Relaxed surfaces of PbBi5O19FN4 (P1)

Miller indices refer to the conventional cell with roughly a = 5.7 Å, b = 5.7 Å, c = 12.4 Å, alpha = 90.0°, beta = 101.3°, gamma = 90.0°. A slab's termination, or an adsorbate's site, needn't be the most stable one. Unless it was free, the lattice is the bulk crystal's, which may come from another functional.

A (001) slab (5 Bi, 1 F, 4 N, 19 O and 1 Pb atoms), relaxed in r2SCAN+rVV10 with the first 10 atoms held:
30
Lattice="5.658 0 0 0.111 5.6537 0 0 0 26.4476" pbc="T T F"
O 1.621 4.286 11.732
O 4.17 1.259 11.833
O 1.285 1.485 11.94
O 4.467 4.033 11.87
Bi 3.005 5.464 13.091
Pb 5.593 2.674 13.198
O 4.51 1.333 14.615
O 1.295 3.754 14.563
O 4.2 4.083 14.657
F 1.595 0.973 14.824
O 5.605 2.861 7.284
O 2.981 5.552 7.343
N 5.667 2.796 8.474
N 2.924 5.579 8.533
O 2.013 0.723 9.162
O 4.926 2.004 9.163
O 0.83 3.531 9.156
O 3.657 4.822 9.277
Bi 2.826 2.741 10.64
Bi 0.141 5.586 10.645
Bi 2.987 2.651 15.812
Bi 5.682 5.271 15.81
O 3.625 0.462 17.238
O 0.753 1.83 17.255
O 4.873 3.386 17.339
O 2.176 4.582 17.255
N 2.884 5.432 17.923
N 5.671 2.557 17.98
O 2.744 5.585 19.096
O 5.667 2.527 19.173

A (001) slab (10 Bi, 2 F, 8 N, 38 O and 2 Pb atoms), relaxed in r2SCAN+rVV10 with the first 32 atoms held:
60
Lattice="5.658 0 0 0.111 5.6537 0 0 0 38.6228" pbc="T T F"
Bi 3.005 5.464 13.091
Pb 5.593 2.674 13.198
O 4.51 1.333 14.615
O 1.295 3.754 14.563
O 4.2 4.083 14.657
F 1.595 0.973 14.824
Bi 2.988 2.637 15.841
Bi 5.69 5.268 15.841
O 3.629 0.472 17.27
O 0.798 1.813 17.318
O 4.886 3.368 17.332
O 2.162 4.583 17.27
N 5.704 2.569 18.012
N 2.921 5.388 17.957
O 5.703 2.599 19.218
O 2.861 5.445 19.159
O 5.698 5.437 19.405
O 2.877 2.598 19.453
N 5.716 5.417 20.616
N 2.853 2.582 20.661
O 0.756 0.518 21.297
O 2.058 3.364 21.334
O 4.935 4.65 21.3
O 3.61 1.798 21.356
Bi 0.058 2.581 22.805
Bi 2.863 5.391 22.801
O 1.54 1.284 23.908
O 4.386 1.031 24.045
O 4.201 3.91 24.008
O 1.315 4.136 24.115
Bi 2.924 2.462 25.266
Pb 5.623 5.325 25.373
O 5.604 2.861 7.31
O 2.979 5.549 7.373
N 5.672 2.802 8.501
N 2.925 5.582 8.563
O 2.012 0.729 9.188
O 4.933 2.013 9.196
O 0.837 3.54 9.174
O 3.659 4.83 9.309
Bi 2.827 2.745 10.666
Bi 0.141 5.593 10.672
O 1.633 4.299 11.749
O 4.17 1.264 11.865
O 4.478 4.033 11.908
O 1.277 1.503 11.969
O 1.194 0.745 26.723
O 4.119 1.081 26.818
O 4.547 4.005 26.778
F 1.617 3.63 26.984
Bi 5.597 2.271 27.97
Bi 3.014 5.307 27.972
O 2.086 1.588 29.411
O 3.647 3.122 29.391
O 0.774 4.494 29.416
O 4.779 0.394 29.509
N 2.789 2.444 30.076
N 5.69 5.216 30.145
O 2.637 2.611 31.246
O 5.685 5.177 31.338
